Relaxed structures: NaMnO4

In NaMnO4, one Mn atom in 4 was replaced by Cr, Fe or Re. All runs used one cell of 24 atoms, in which the atoms and the lattice relaxed.

NaMnO4 (P21/c), relaxed in HSE06:
{"group": "P2_1/c", "cell": {"a": 6.049, "b": 8.616, "c": 8.802, "beta": 126.92}, "sites": [["Mn", "4e", 0.3625, 0.6907, 0.6368], ["Na", "4e", 0.1426, 0.0583, 0.3731], ["O", "4e", 0.1848, 0.6552, 0.0816], ["O", "4e", 0.2102, 0.5776, 0.4619], ["O", "4e", 0.3443, 0.2321, 0.8076], ["O", "4e", 0.398, 0.6093, 0.8122]]}

Cr substituting for Mn in NaMnO4 (P21/c), 1 in 4, spin-polarized, relaxed in HSE06:
24
Lattice="-6.0183 0.0211 -0.1662 -0.4377 0.0045 -7.1174 0.0291 -8.6143 0.0032" pbc="T T T"
O -1.883 -7.941 -6.888
O -5.812 -2.941 -6.664
Na -2.002 -3.815 -6.299
Mn -5.033 -1.615 -6.261
O -3.893 -5.239 -5.894
O -3.567 -1.98 -5.828
O -5.776 -0.905 -5.052
O -6.096 -6.273 -5.047
Mn -4.619 -5.913 -4.654
Na -1.65 -8.143 -4.498
O -3.847 -7.236 -4.234
O -1.701 -3.719 -3.902
O -4.628 -4.912 -3.441
O -2.601 -1.307 -3.054
Na -4.775 -0.451 -2.763
Cr -1.847 -2.637 -2.587
O -0.28 -2.371 -2.278
O -0.64 -7.674 -2.209
O -2.863 -6.616 -1.443
O -2.581 -3.344 -1.36
Mn -1.398 -6.973 -1.002
Na -4.449 -4.764 -1.038
O -0.629 -5.643 -0.587
O -4.552 -0.652 -0.379

Cr substituting for Mn in NaMnO4 (P21/c), 1 in 4, spin-polarized, relaxed in PBEsol:
24
Lattice="-5.8343 -0.0493 -0.0405 -0.2751 -0.0459 -7.0991 -0.0748 -8.3827 -0.054" pbc="T T T"
O -1.81 -7.855 -6.929
O -5.515 -2.973 -6.502
Na -1.797 -3.908 -6.134
Mn -4.724 -1.637 -6.091
O -3.794 -5.236 -5.992
O -3.237 -2.007 -5.652
O -0.254 -5.922 -4.918
O -5.473 -0.927 -4.859
Mn -4.532 -5.743 -4.665
Na -1.665 -7.984 -4.555
O -3.862 -7.115 -4.174
O -1.775 -3.832 -3.768
O -4.372 -4.643 -3.52
O -2.333 -1.33 -3.01
Na -4.531 -0.578 -2.607
Cr -1.665 -2.739 -2.529
O -0.692 -7.535 -2.301
O -5.877 -2.624 -2.273
O -2.929 -6.429 -1.534
O -2.433 -3.293 -1.211
Mn -1.454 -6.824 -1.078
Na -4.433 -4.498 -1.133
O -0.655 -5.497 -0.647
O -4.399 -0.605 -0.24

Cr substituting for Mn in NaMnO4 (P21/c), 1 in 4, spin-polarized, relaxed in r2SCAN:
24
Lattice="-5.6796 0.0405 0.049 -0.1586 0.0181 -7.1155 0.0559 -8.3114 0.0172" pbc="T T T"
O -1.532 -7.788 -7.008
O -5.151 -2.847 -6.406
O -3.521 -5.113 -5.973
Na -1.574 -3.804 -6.021
Mn -4.426 -1.493 -5.958
O -2.912 -1.794 -5.56
O -0.093 -5.982 -5.002
O -5.199 -0.879 -4.697
Na -1.464 -8.017 -4.611
Mn -4.242 -5.636 -4.646
O -3.517 -6.969 -4.146
O -1.521 -3.777 -3.611
O -4.143 -4.523 -3.508
O -2.271 -1.246 -2.898
Cr -1.555 -2.59 -2.372
Na -4.323 -0.264 -2.422
O -0.562 -7.337 -2.331
O -5.636 -2.34 -2.066
O -2.867 -6.43 -1.499
Mn -1.364 -6.749 -1.075
Na -4.268 -4.405 -1.087
O -2.311 -3.162 -1.069
O -0.642 -5.409 -0.579
O -4.292 -0.477 -0.045

Cr substituting for Mn in NaMnO4 (P21/c), 1 in 4, spin-polarized, relaxed in r2SCAN+rVV10 (doubtful: it relaxed to a cell whose proportions differ from the given one's by over 8%):
24
Lattice="-5.6 0.0477 0.0841 -0.1125 0.0263 -7.0726 0.0661 -8.1446 0.0264" pbc="T T T"
O -1.455 -7.685 -6.998
O -5.023 -2.788 -6.349
O -3.429 -5.028 -5.965
Na -1.494 -3.728 -5.922
Mn -4.311 -1.439 -5.871
O -2.792 -1.735 -5.481
O -0.087 -5.831 -4.984
Na -1.411 -7.86 -4.592
Mn -4.147 -5.494 -4.617
O -5.092 -0.868 -4.594
O -3.437 -6.821 -4.087
O -4.019 -4.344 -3.511
O -1.513 -3.781 -3.522
O -2.218 -1.212 -2.869
O -0.528 -7.156 -2.351
Cr -1.513 -2.55 -2.316
Na -4.243 -0.247 -2.349
O -5.514 -2.301 -1.997
O -2.849 -6.302 -1.493
Mn -1.34 -6.619 -1.078
Na -4.211 -4.299 -1.091
O -2.267 -3.071 -0.991
O -0.632 -5.288 -0.544
O -4.231 -0.4 0.027

Fe substituting for Mn in NaMnO4 (P21/c), 1 in 4, spin-polarized, relaxed in HSE06:
24
Lattice="-5.9904 -0.0271 -0.1727 -0.445 -0.0229 -7.0902 -0.042 -8.6183 -0.0259" pbc="T T T"
O -1.949 -7.98 -6.899
O -5.809 -3.001 -6.664
Na -2.008 -3.88 -6.209
Mn -5.029 -1.681 -6.244
O -3.931 -5.286 -5.898
O -3.564 -2.047 -5.819
O -6.153 -6.329 -5.112
O -5.766 -0.989 -5.018
Mn -4.686 -5.968 -4.679
Na -1.7 -8.143 -4.521
O -3.917 -7.291 -4.246
O -1.761 -3.733 -3.847
O -4.732 -4.974 -3.464
O -2.533 -1.336 -3.05
Na -4.751 -0.486 -2.761
Fe -1.858 -2.717 -2.631
O -0.695 -7.677 -2.246
O -0.265 -2.422 -2.205
O -2.915 -6.619 -1.477
O -2.554 -3.369 -1.354
Na -4.476 -4.78 -1.094
Mn -1.451 -6.98 -1.036
O -0.68 -5.656 -0.613
O -4.545 -0.675 -0.377

Fe substituting for Mn in NaMnO4 (P21/c), 1 in 4, spin-polarized, relaxed in PBEsol:
24
Lattice="-5.7025 -0.0208 -0.0007 -0.2193 -0.026 -7.0922 -0.0306 -8.4231 -0.03" pbc="T T T"
O -1.659 -7.901 -7.035
O -5.232 -2.974 -6.459
Na -1.62 -3.954 -5.988
Mn -4.489 -1.633 -5.977
O -3.618 -5.217 -5.949
O -2.983 -1.963 -5.551
O -0.23 -6.093 -5.111
Na -1.57 -8.116 -4.678
Mn -4.416 -5.818 -4.692
O -5.274 -1.013 -4.721
O -3.702 -7.174 -4.211
O -1.587 -3.733 -3.605
O -4.408 -4.768 -3.498
O -2.25 -1.294 -2.93
O -0.69 -7.464 -2.414
Fe -1.54 -2.654 -2.428
Na -4.382 -0.347 -2.445
O -5.712 -2.386 -2.031
O -2.977 -6.532 -1.55
Mn -1.46 -6.84 -1.15
Na -4.316 -4.518 -1.137
O -2.332 -3.206 -1.136
O -0.728 -5.483 -0.697
O -4.253 -0.559 -0.082

Fe substituting for Mn in NaMnO4 (P21/c), 1 in 4, spin-polarized, relaxed in r2SCAN:
24
Lattice="-5.6515 -0.0202 0.0064 -0.2084 -0.0371 -7.0675 -0.0296 -8.345 -0.0434" pbc="T T T"
O -1.621 -7.867 -7.048
O -5.174 -2.948 -6.444
Na -1.588 -3.942 -5.955
O -3.579 -5.188 -5.949
Mn -4.436 -1.619 -5.938
O -2.935 -1.951 -5.51
O -0.239 -6.052 -5.121
Na -1.558 -8.06 -4.686
Mn -4.38 -5.776 -4.694
O -5.227 -1.03 -4.678
O -3.667 -7.124 -4.205
O -1.589 -3.723 -3.573
O -4.378 -4.721 -3.513
O -2.226 -1.282 -2.93
O -0.667 -7.371 -2.438
Fe -1.523 -2.635 -2.412
Na -4.335 -0.344 -2.413
O -5.642 -2.378 -2.018
O -2.956 -6.478 -1.558
Mn -1.441 -6.778 -1.167
Na -4.273 -4.467 -1.152
O -2.314 -3.149 -1.109
O -0.718 -5.428 -0.697
O -4.206 -0.516 -0.043

Fe substituting for Mn in NaMnO4 (P21/c), 1 in 4, spin-polarized, relaxed in r2SCAN+rVV10:
24
Lattice="-5.5842 -0.01 0.0319 -0.1746 -0.0271 -7.019 -0.0156 -8.165 -0.0323" pbc="T T T"
O -4.327 -0.445 -6.963
O -5.074 -2.87 -6.385
O -3.507 -5.085 -5.948
Na -1.525 -3.862 -5.863
Mn -4.342 -1.557 -5.833
O -2.836 -1.893 -5.416
O -0.235 -5.934 -5.115
Na -1.525 -7.916 -4.692
Mn -4.306 -5.635 -4.675
O -5.14 -1.024 -4.553
O -3.59 -6.967 -4.154
O -4.305 -4.545 -3.524
O -1.546 -3.698 -3.476
O -2.189 -1.239 -2.903
O -0.639 -7.186 -2.475
Fe -1.483 -2.574 -2.347
Na -4.25 -0.289 -2.322
O -5.536 -2.291 -1.932
O -2.939 -6.341 -1.568
Mn -1.418 -6.641 -1.187
Na -4.217 -4.351 -1.16
O -2.278 -3.044 -1.03
O -0.703 -5.303 -0.677
O -1.384 -7.734 -0.035

Re substituting for Mn in NaMnO4 (P21/c), 1 in 4, relaxed in HSE06:
24
Lattice="-6.0476 0.0219 -0.2511 -0.5454 0.0393 -7.1472 0.0343 -8.7462 0.0462" pbc="T T T"
O -2.007 -7.995 -6.887
O -5.952 -2.941 -6.806
Mn -5.189 -1.621 -6.361
Na -2.146 -3.849 -6.326
O -4.016 -5.29 -5.893
O -3.73 -1.988 -5.906
O -5.964 -0.935 -5.151
O -6.198 -6.385 -5.086
Mn -4.731 -6.008 -4.671
Na -1.723 -8.183 -4.504
O -3.937 -7.328 -4.278
O -1.743 -3.73 -4.059
O -4.765 -5.043 -3.431
O -2.636 -1.246 -3.123
Na -4.814 -0.401 -2.823
Re -1.782 -2.688 -2.707
O -0.65 -7.769 -2.174
O -0.186 -2.298 -2.235
O -2.874 -6.709 -1.424
O -2.576 -3.477 -1.392
Mn -1.41 -7.064 -0.973
Na -4.456 -4.872 -1.026
O -0.641 -5.733 -0.56
O -4.576 -0.666 -0.427

Re substituting for Mn in NaMnO4 (P21/c), 1 in 4, relaxed in PBEsol:
24
Lattice="-5.8478 0.0712 -0.1344 -0.3897 0.076 -7.1343 0.1019 -8.6027 0.0858" pbc="T T T"
O -1.776 -7.923 -6.953
O -5.521 -2.852 -6.63
Na -1.88 -3.783 -6.179
Mn -4.808 -1.5 -6.135
O -3.778 -5.155 -5.895
O -3.304 -1.811 -5.701
O -6.006 -6.217 -5.063
O -5.622 -0.897 -4.883
Na -1.594 -8.165 -4.587
Mn -4.511 -5.856 -4.648
O -3.723 -7.198 -4.243
O -1.542 -3.677 -3.918
O -4.528 -4.868 -3.399
O -2.425 -1.152 -2.999
Re -1.577 -2.609 -2.569
Na -4.511 -0.187 -2.57
O -0.551 -7.572 -2.254
O -5.808 -2.167 -2.221
O -2.872 -6.653 -1.478
O -2.397 -3.375 -1.239
Mn -1.37 -6.957 -1.021
Na -4.305 -4.7 -1.014
O -0.655 -5.599 -0.539
O -4.411 -0.521 -0.191

Re substituting for Mn in NaMnO4 (P21/c), 1 in 4, relaxed in r2SCAN:
24
Lattice="-5.7638 0.0829 -0.1035 -0.3466 0.0984 -7.12 0.1179 -8.4956 0.1123" pbc="T T T"
O -1.7 -7.851 -6.966
O -5.377 -2.777 -6.573
Na -1.8 -3.719 -6.117
Mn -4.68 -1.427 -6.07
O -3.694 -5.068 -5.873
O -3.17 -1.719 -5.65
O -5.912 -6.128 -5.037
O -5.496 -0.858 -4.811
Na -1.561 -8.099 -4.592
Mn -4.424 -5.757 -4.624
O -3.633 -7.088 -4.209
O -1.507 -3.656 -3.853
O -4.45 -4.761 -3.385
O -2.368 -1.124 -2.957
Re -1.528 -2.576 -2.518
Na -4.413 -0.128 -2.512
O -0.516 -7.445 -2.258
O -5.673 -2.128 -2.156
O -2.847 -6.579 -1.465
O -2.345 -3.316 -1.178
Mn -1.345 -6.878 -1.016
Na -4.242 -4.621 -0.997
O -0.646 -5.53 -0.501
O -4.347 -0.457 -0.121

Re substituting for Mn in NaMnO4 (P21/c), 1 in 4, relaxed in r2SCAN+rVV10:
24
Lattice="-5.6595 0.0319 -0.0389 -0.263 0.0215 -7.0676 0.0475 -8.3105 0.0239" pbc="T T T"
O -4.55 -0.425 -7.08
O -5.228 -2.854 -6.428
Na -1.671 -3.837 -5.985
O -3.609 -5.094 -5.944
Mn -4.526 -1.509 -5.921
O -3.01 -1.804 -5.521
O -0.228 -6.049 -5.054
Na -1.564 -7.986 -4.687
Mn -4.381 -5.699 -4.679
O -5.333 -0.962 -4.644
O -3.642 -7.042 -4.213
O -1.499 -3.717 -3.713
O -4.374 -4.657 -3.48
O -2.251 -1.116 -2.916
O -0.556 -7.27 -2.406
Re -1.459 -2.578 -2.428
Na -4.298 -0.187 -2.4
O -5.476 -2.242 -2.023
O -2.882 -6.423 -1.571
Mn -1.375 -6.734 -1.144
Na -4.234 -4.453 -1.085
O -2.311 -3.216 -1.062
O -0.666 -5.399 -0.61
O -1.378 -7.833 0.003
